Relaxed structures from a DFT study of SiH2N(C(CH3)(NCH(CH3)2))(CH(CH3)2) adsorbed on Ni/Si-terminated NiSi(010) (axes b < a < c)

They can include metastable forms and reference structures, such as a clean host or a free molecule. Learned potentials proposed many of the starting structures, and made any amorphous part.

A slab (C8H19N2Ni60Si61), relaxed in rev-vdW-DF2 with the first 48 atoms held:
150
Lattice="15.2252 0 0 -4.7476 11.3801 0 0 0 25" pbc="T T F"
Ni 6.304 1.151 6
Ni 13.917 1.151 6
Ni 0.941 2.584 6
Ni 8.554 2.584 6
Si 3.21 2.788 6
Si 10.822 2.788 6
Si -1.292 3.429 6
Si 6.32 3.429 6
Ni 2.184 4.944 6
Ni 9.797 4.944 6
Ni 4.434 6.378 6
Ni 12.046 6.378 6
Si -0.91 6.582 6
Si 6.702 6.582 6
Si 2.2 7.222 6
Si 9.813 7.222 6
Ni -1.936 8.738 6
Ni 5.677 8.738 6
Ni 0.314 10.171 6
Ni 7.926 10.171 6
Si 2.582 10.375 6
Si 10.195 10.375 6
Si -1.92 11.015 6
Si 5.693 11.015 6
Si 4.785 0.365 7.682
Si 12.397 0.365 7.682
Si 0.283 1.005 7.682
Si 7.895 1.005 7.682
Ni 2.552 1.209 7.682
Ni 10.164 1.209 7.682
Ni 4.801 2.643 7.682
Ni 12.414 2.643 7.682
Si 0.665 4.158 7.682
Si 8.277 4.158 7.682
Si 3.775 4.798 7.682
Si 11.388 4.798 7.682
Ni -1.569 5.003 7.682
Ni 6.044 5.003 7.682
Ni 0.681 6.436 7.682
Ni 8.294 6.436 7.682
Si 4.157 7.952 7.682
Si 11.77 7.952 7.682
Si -0.345 8.592 7.682
Si 7.268 8.592 7.682
Ni 1.924 8.796 7.682
Ni 9.537 8.796 7.682
Ni -3.439 10.229 7.682
Ni 4.174 10.229 7.682
Si 3.131 2.892 9.23
Si -1.83 10.907 9.226
Ni 0.872 2.615 9.345
Si 6.41 3.374 9.269
Si 6.654 6.641 9.301
Si 9.855 7.154 9.287
Ni 0.353 10.114 9.348
Si 10.105 10.428 9.261
Ni 6.333 1.091 9.371
Ni 13.856 1.18 9.363
Ni 8.591 2.548 9.37
Si 10.862 2.739 9.408
Si -1.341 3.475 9.422
Ni 9.836 4.892 9.383
Ni 2.136 4.981 9.367
Ni 12.076 6.33 9.381
Ni 4.383 6.418 9.405
Si -0.879 6.508 9.409
Si 2.161 7.26 9.394
Ni -1.895 8.66 9.414
Ni 5.629 8.761 9.376
Ni 7.859 10.19 9.362
Si 2.615 10.33 9.398
Si 5.627 11.04 9.411
Ni 2.553 1.202 10.654
Ni 4.795 2.64 10.749
Ni 9.536 8.785 10.842
Ni -3.457 10.227 10.786
Si 0.304 0.945 10.929
Si 3.828 4.724 10.949
Ni 6.07 4.996 10.852
Ni 8.284 6.458 10.905
Si 4.688 0.354 10.977
Si 8.255 4.188 11.003
Si 11.706 7.959 10.973
Si 7.28 8.564 10.999
Si 12.421 0.353 11.121
Si 7.869 1.091 11.127
Si 0.737 4.128 11.134
Si 11.433 4.834 11.141
Ni 0.676 6.443 11.13
Si -0.312 8.641 11.138
Ni 10.165 1.166 11.179
Ni 12.391 2.64 11.169
Si 4.148 7.963 11.156
Ni 1.932 8.765 11.178
Ni 4.098 10.252 11.2
Ni -1.494 4.952 11.264
Ni 6.03 1.337 12.544
Ni 1.209 2.288 12.533
Ni 4.473 6.221 12.524
Ni -2.094 8.939 12.533
Ni 14.058 0.93 12.595
Ni 8.393 2.678 12.628
Si -1.021 3.138 12.632
Ni 2.362 4.656 12.584
Ni 9.688 5.056 12.563
Ni 11.978 6.492 12.6
Ni 5.75 8.586 12.613
Ni 8.049 10.026 12.568
Si 2.262 10.631 12.578
Si -2.203 11.332 12.57
Si 3.518 2.637 12.664
Si 10.63 2.956 12.68
Si 6.289 3.623 12.69
Si 6.768 6.519 12.652
Si 9.82 7.357 12.654
Si 10.368 10.248 12.652
Si 5.883 10.828 12.695
Si -0.977 6.768 12.776
Si 2.238 6.935 12.783
Ni 0.015 10.366 12.802
N 1.474 7.115 14.349
H 0.364 4.67 14.399
H 0.278 10.115 14.403
C 0.023 6.79 14.537
Si -1.113 9.275 14.55
H 3.688 8.728 14.794
C -0.093 5.375 15.112
H 4.069 6.197 15.13
H -1.139 5.072 15.274
N -0.642 7.806 15.366
H 2.229 9.487 15.497
H -1.862 10.091 15.546
C 2.249 7.307 15.602
C 2.951 8.666 15.614
H 2.773 5.187 15.811
H 12.229 6.488 15.83
C 3.25 6.176 15.87
H 0.458 5.262 16.06
H -3.269 8.175 16.317
H 1.506 7.31 16.416
C -2.75 7.243 16.593
H 3.496 8.812 16.559
C -1.236 7.464 16.686
H 3.697 6.294 16.869
H -0.778 6.517 17.001
H 12.071 6.904 17.559
H -1.366 9.464 17.577
C -0.877 8.498 17.759
H 0.209 8.665 17.798
H -1.206 8.136 18.745

A slab (C8H19N2Ni60Si61), relaxed in rev-vdW-DF2 with the first 48 atoms held:
150
Lattice="15.2252 0 0 -4.7476 11.3801 0 0 0 25" pbc="T T F"
Ni 6.304 1.151 6
Ni 13.917 1.151 6
Ni 0.941 2.584 6
Ni 8.554 2.584 6
Si 3.21 2.788 6
Si 10.822 2.788 6
Si -1.292 3.429 6
Si 6.32 3.429 6
Ni 2.184 4.944 6
Ni 9.797 4.944 6
Ni 4.434 6.378 6
Ni 12.046 6.378 6
Si -0.91 6.582 6
Si 6.702 6.582 6
Si 2.2 7.222 6
Si 9.813 7.222 6
Ni -1.936 8.738 6
Ni 5.677 8.738 6
Ni 0.314 10.171 6
Ni 7.926 10.171 6
Si 2.582 10.375 6
Si 10.195 10.375 6
Si -1.92 11.015 6
Si 5.693 11.015 6
Si 4.785 0.365 7.682
Si 12.397 0.365 7.682
Si 0.283 1.005 7.682
Si 7.895 1.005 7.682
Ni 2.552 1.209 7.682
Ni 10.164 1.209 7.682
Ni 4.801 2.643 7.682
Ni 12.414 2.643 7.682
Si 0.665 4.158 7.682
Si 8.277 4.158 7.682
Si 3.775 4.798 7.682
Si 11.388 4.798 7.682
Ni -1.569 5.003 7.682
Ni 6.044 5.003 7.682
Ni 0.681 6.436 7.682
Ni 8.294 6.436 7.682
Si 4.157 7.952 7.682
Si 11.77 7.952 7.682
Si -0.345 8.592 7.682
Si 7.268 8.592 7.682
Ni 1.924 8.796 7.682
Ni 9.537 8.796 7.682
Ni -3.439 10.229 7.682
Ni 4.174 10.229 7.682
Si 10.728 2.898 9.217
Si 2.469 10.447 9.24
Si 5.793 10.897 9.214
Ni 13.964 1.106 9.348
Ni 8.488 2.606 9.323
Si -1.18 3.385 9.257
Si -0.989 6.644 9.297
Si 2.251 7.139 9.278
Ni 6.235 1.195 9.371
Ni 0.998 2.548 9.378
Si 3.286 2.735 9.446
Si 6.268 3.482 9.428
Ni 2.236 4.882 9.399
Ni 9.74 4.983 9.355
Ni 4.471 6.317 9.374
Ni 11.963 6.413 9.428
Si 6.743 6.498 9.415
Si 9.755 7.261 9.406
Ni 5.71 8.645 9.368
Ni -2.002 8.764 9.394
Ni 7.97 10.107 9.373
Ni 0.23 10.2 9.372
Si 10.233 10.329 9.402
Si -1.993 11.048 9.423
Ni 10.181 1.187 10.643
Ni 12.415 2.667 10.682
Ni 4.148 10.236 10.712
Ni -1.589 4.988 10.844
Ni 1.922 8.786 10.795
Si 12.328 0.419 10.907
Si 7.929 0.953 10.919
Ni 0.656 6.462 10.879
Si 4.1 7.969 10.946
Si 0.619 4.199 10.987
Si 11.354 4.7 11.019
Si -0.333 8.563 10.995
Si 4.845 0.391 11.149
Si 0.249 1.088 11.142
Si 8.377 4.091 11.116
Si 7.234 8.59 11.137
Ni 2.564 1.175 11.199
Si 3.857 4.847 11.155
Ni 8.29 6.424 11.157
Si 11.707 7.959 11.177
Ni 9.507 8.761 11.175
Ni -3.529 10.254 11.216
Ni 4.827 2.679 11.254
Ni 6.154 4.964 11.265
Ni 8.876 2.217 12.536
Ni 2.068 5.081 12.523
Ni 12.047 6.213 12.536
Ni 5.429 8.932 12.492
Ni 0.49 10.026 12.54
Ni 7.624 10.331 12.548
Ni 6.505 0.959 12.605
Ni 13.593 1.387 12.554
Si 11.172 2.562 12.6
Ni 0.785 2.694 12.611
Si -0.866 6.494 12.629
Ni 4.354 6.521 12.606
Si 2.193 7.39 12.628
Ni -1.875 8.569 12.594
Si 2.822 10.249 12.628
Si 9.829 10.64 12.573
Si 5.462 11.279 12.588
Si 3.011 2.982 12.675
Si -1.298 3.66 12.701
Si -1.698 10.797 12.657
Si 6.712 3.221 12.793
Ni 9.908 4.582 12.795
Si 6.636 6.825 12.803
Si 9.822 6.901 12.849
H 9.756 4.638 14.373
N 9.073 7.255 14.388
Si 8.181 4.191 14.486
C 7.637 6.938 14.567
H 7.163 9.025 14.761
H 4.77 6.017 14.905
H 11.056 9.169 14.857
H 5.013 4.264 15.109
H 11.759 6.644 15.09
N 7.516 5.635 15.279
C 6.951 8.096 15.313
H 5.858 7.988 15.357
H 9.483 9.701 15.514
H 8.387 3.175 15.556
C 5.039 5.23 15.638
C 9.836 7.545 15.637
C 10.315 8.998 15.659
C 11.008 6.595 15.899
H 10.679 5.551 15.993
C 6.415 5.478 16.268
H 7.33 8.222 16.34
H 4.253 5.22 16.409
H 9.127 7.394 16.466
H 10.807 9.231 16.616
H 6.367 6.428 16.821
H 11.508 6.885 16.835
H 6.623 3.385 16.905
C 6.719 4.401 17.313
H 7.733 4.518 17.72
H 5.998 4.495 18.139

A slab (C8H19N2Ni60Si61), relaxed in rev-vdW-DF2 with the first 48 atoms held:
150
Lattice="15.2252 0 0 -4.7476 11.3801 0 0 0 25" pbc="T T F"
Ni 6.304 1.151 6
Ni 13.917 1.151 6
Ni 0.941 2.584 6
Ni 8.554 2.584 6
Si 3.21 2.788 6
Si 10.822 2.788 6
Si -1.292 3.429 6
Si 6.32 3.429 6
Ni 2.184 4.944 6
Ni 9.797 4.944 6
Ni 4.434 6.378 6
Ni 12.046 6.378 6
Si -0.91 6.582 6
Si 6.702 6.582 6
Si 2.2 7.222 6
Si 9.813 7.222 6
Ni -1.936 8.738 6
Ni 5.677 8.738 6
Ni 0.314 10.171 6
Ni 7.926 10.171 6
Si 2.582 10.375 6
Si 10.195 10.375 6
Si -1.92 11.015 6
Si 5.693 11.015 6
Si 4.785 0.365 7.682
Si 12.397 0.365 7.682
Si 0.283 1.005 7.682
Si 7.895 1.005 7.682
Ni 2.552 1.209 7.682
Ni 10.164 1.209 7.682
Ni 4.801 2.643 7.682
Ni 12.414 2.643 7.682
Si 0.665 4.158 7.682
Si 8.277 4.158 7.682
Si 3.775 4.798 7.682
Si 11.388 4.798 7.682
Ni -1.569 5.003 7.682
Ni 6.044 5.003 7.682
Ni 0.681 6.436 7.682
Ni 8.294 6.436 7.682
Si 4.157 7.952 7.682
Si 11.77 7.952 7.682
Si -0.345 8.592 7.682
Si 7.268 8.592 7.682
Ni 1.924 8.796 7.682
Ni 9.537 8.796 7.682
Ni -3.439 10.229 7.682
Ni 4.174 10.229 7.682
Si 6.411 3.32 9.223
Si 6.623 6.685 9.228
Ni 8.593 2.528 9.346
Si 3.118 2.841 9.26
Ni 4.364 6.409 9.346
Si 9.903 7.166 9.267
Si 10.147 10.437 9.301
Si -1.879 10.947 9.288
Ni 6.344 1.073 9.41
Ni 13.868 1.174 9.376
Ni 0.873 2.604 9.363
Si 10.856 2.743 9.398
Si -1.36 3.454 9.412
Ni 9.827 4.883 9.371
Ni 2.123 4.974 9.364
Ni 12.084 6.341 9.372
Si -0.87 6.532 9.409
Si 2.152 7.27 9.423
Ni -1.895 8.686 9.387
Ni 5.628 8.774 9.366
Ni 0.342 10.123 9.38
Ni 7.875 10.212 9.408
Si 2.61 10.302 9.406
Si 5.654 11.052 9.391
Ni 6.046 4.994 10.65
Ni 8.287 6.432 10.745
Ni 2.55 1.198 10.84
Ni 4.784 2.639 10.782
Ni 9.562 8.79 10.846
Si 3.798 4.736 10.927
Si 7.32 8.511 10.947
Ni -3.45 10.254 10.911
Si 4.724 0.374 10.973
Si 0.292 0.979 11.002
Si 8.18 4.147 10.975
Si 11.746 7.983 11.003
Si 7.925 1.064 11.137
Si 0.687 4.146 11.123
Si 11.358 4.882 11.13
Si 4.236 7.923 11.137
Si -0.293 8.63 11.145
Ni 4.167 10.237 11.122
Si 12.388 0.374 11.159
Ni 10.173 1.176 11.171
Ni 12.336 2.664 11.2
Ni -1.57 4.958 11.182
Ni 0.66 6.434 11.17
Ni 2.004 8.748 11.264
Ni 6.14 1.359 12.542
Ni 9.514 5.134 12.546
Ni 4.708 6.075 12.531
Ni 7.966 10.004 12.525
Ni 13.987 0.999 12.618
Ni 1.065 2.441 12.569
Si 10.497 3.043 12.579
Si 6.033 3.748 12.57
Ni 2.329 4.719 12.595
Ni 11.883 6.473 12.626
Si 2.479 6.926 12.624
Ni 5.865 8.435 12.594
Ni -2.042 8.85 12.561
Ni 0.256 10.291 12.601
Si 3.387 2.653 12.653
Si -1.103 3.24 12.699
Si 7.021 6.416 12.67
Si -1.105 6.75 12.677
Si 9.778 7.421 12.686
Si 10.254 10.313 12.654
Si -1.906 11.151 12.65
Ni 8.248 2.782 12.8
Si 2.529 10.581 12.775
Si 5.722 10.712 12.773
H 3.914 8.503 14.348
N 4.983 10.948 14.344
H 8.512 2.523 14.4
Si 7.127 1.694 14.564
C 3.549 10.611 14.556
H 10.773 2.027 15.049
H 6.923 11.109 14.99
H 2.338 8.858 15.101
C 3.395 9.167 15.059
N 7.609 0.227 15.392
H 0.485 10.234 15.514
C 5.928 11.264 15.457
H 6.386 2.517 15.561
C 10.643 1.347 15.907
H 3.85 8.988 16.04
H 4.873 0.502 16.07
C 0.634 10.944 16.344
H 9.702 1.605 16.41
H 5.993 9.27 16.351
H 11.475 1.534 16.603
C 2.124 11.184 16.614
C 5.875 10.319 16.657
H 2.565 10.229 16.93
H 4.941 10.428 17.229
H 0.136 10.536 17.237
H 6.704 10.567 17.336
H 6.624 1.76 17.576
C 7.081 0.782 17.775
H 8.151 0.934 17.976
H 6.616 0.374 18.685

A slab (C8H19N2Ni60Si61), relaxed in rev-vdW-DF2 with the first 48 atoms held:
150
Lattice="15.2252 0 0 -4.7476 11.3801 0 0 0 25" pbc="T T F"
Ni 6.304 1.151 6
Ni 13.917 1.151 6
Ni 0.941 2.584 6
Ni 8.554 2.584 6
Si 3.21 2.788 6
Si 10.822 2.788 6
Si -1.292 3.429 6
Si 6.32 3.429 6
Ni 2.184 4.944 6
Ni 9.797 4.944 6
Ni 4.434 6.378 6
Ni 12.046 6.378 6
Si -0.91 6.582 6
Si 6.702 6.582 6
Si 2.2 7.222 6
Si 9.813 7.222 6
Ni -1.936 8.738 6
Ni 5.677 8.738 6
Ni 0.314 10.171 6
Ni 7.926 10.171 6
Si 2.582 10.375 6
Si 10.195 10.375 6
Si -1.92 11.015 6
Si 5.693 11.015 6
Si 4.785 0.365 7.682
Si 12.397 0.365 7.682
Si 0.283 1.005 7.682
Si 7.895 1.005 7.682
Ni 2.552 1.209 7.682
Ni 10.164 1.209 7.682
Ni 4.801 2.643 7.682
Ni 12.414 2.643 7.682
Si 0.665 4.158 7.682
Si 8.277 4.158 7.682
Si 3.775 4.798 7.682
Si 11.388 4.798 7.682
Ni -1.569 5.003 7.682
Ni 6.044 5.003 7.682
Ni 0.681 6.436 7.682
Ni 8.294 6.436 7.682
Si 4.157 7.952 7.682
Si 11.77 7.952 7.682
Si -0.345 8.592 7.682
Si 7.268 8.592 7.682
Ni 1.924 8.796 7.682
Ni 9.537 8.796 7.682
Ni -3.439 10.229 7.682
Ni 4.174 10.229 7.682
Ni 6.292 1.153 9.348
Ni 8.533 2.58 9.347
Si 10.79 2.798 9.322
Si -1.275 3.384 9.32
Si -0.94 6.612 9.323
Si 2.221 7.207 9.337
Ni 7.931 10.147 9.34
Si 2.559 10.378 9.346
Si 10.188 10.374 9.334
Si 5.712 10.978 9.329
Ni 13.91 1.114 9.393
Ni 0.951 2.567 9.353
Si 3.208 2.776 9.364
Si 6.313 3.426 9.352
Ni 2.188 4.933 9.35
Ni 9.774 4.952 9.357
Ni 4.441 6.367 9.36
Ni 12.015 6.388 9.392
Si 6.715 6.583 9.376
Si 9.806 7.234 9.366
Ni -1.955 8.742 9.353
Ni 5.685 8.715 9.376
Ni 0.29 10.171 9.404
Si -1.912 11.029 9.36
Ni -1.568 4.982 10.929
Si 0.321 1.022 11.042
Si 7.908 1.001 11.022
Ni 10.172 1.174 10.965
Ni 12.381 2.629 10.957
Si 0.648 4.181 11.005
Si 8.275 4.175 11.043
Si 11.394 4.739 11
Ni 6.054 4.984 11.035
Ni 0.67 6.441 10.967
Si 4.152 7.961 11.043
Si -0.362 8.536 11.049
Ni 1.936 8.77 11.013
Ni -3.438 10.25 11.001
Ni 4.158 10.236 11.002
Si 12.367 0.304 11.059
Si 4.798 0.417 11.054
Ni 2.573 1.187 11.111
Ni 4.779 2.673 11.051
Si 3.774 4.815 11.059
Ni 8.297 6.468 11.08
Si 11.759 7.975 11.105
Si 7.323 8.637 11.079
Ni 9.59 8.824 11.052
Ni 13.85 1.201 12.457
Ni 12.028 6.27 12.526
Ni 0.307 10.132 12.479
Ni 6.314 1.127 12.588
Ni 8.563 2.548 12.558
Ni 0.88 2.616 12.564
Si -1.266 3.461 12.641
Ni 9.812 4.848 12.566
Ni 2.119 4.954 12.577
Ni 4.396 6.37 12.592
Si -0.932 6.532 12.643
Ni 5.663 8.734 12.565
Si 10.828 2.787 12.664
Si 3.129 2.902 12.669
Si 6.421 3.391 12.683
Si 6.638 6.644 12.659
Si 9.869 7.124 12.739
Si 2.256 7.208 12.676
Ni -1.935 8.588 12.666
Si 2.55 10.44 12.652
Si 10.236 10.598 12.704
Si -1.883 10.837 12.654
Si 5.751 11.004 12.658
Ni 7.974 10.141 12.792
N -2.571 10.224 14.208
H 7.882 9.786 14.32
Si 9.112 8.631 14.409
C -4.049 10.463 14.48
H 1.07 1.239 14.606
H -0.583 10.131 14.661
C 0.492 0.462 15.136
H 14.655 0.748 15.086
N 10.469 9.406 15.211
C -1.507 10.145 15.282
H -1.735 7.983 15.424
H 8.359 7.878 15.46
H 3.357 0.927 15.608
C -1.477 8.837 16.068
H 0.8 0.48 16.189
C -1.356 11.37 16.184
H -0.456 8.678 16.448
H 11.399 7.392 16.691
C 10.499 9.386 16.703
H -0.371 11.316 16.674
H -2.149 8.844 16.934
H 2.636 0.036 16.981
H -3.818 9.932 16.999
H 9.191 11.125 17.021
H 9.676 7.407 17.128
H 8.362 9.554 17.122
C 10.625 7.951 17.232
C 9.298 10.085 17.355
H 10.881 7.965 18.302
H 9.412 10.087 18.45
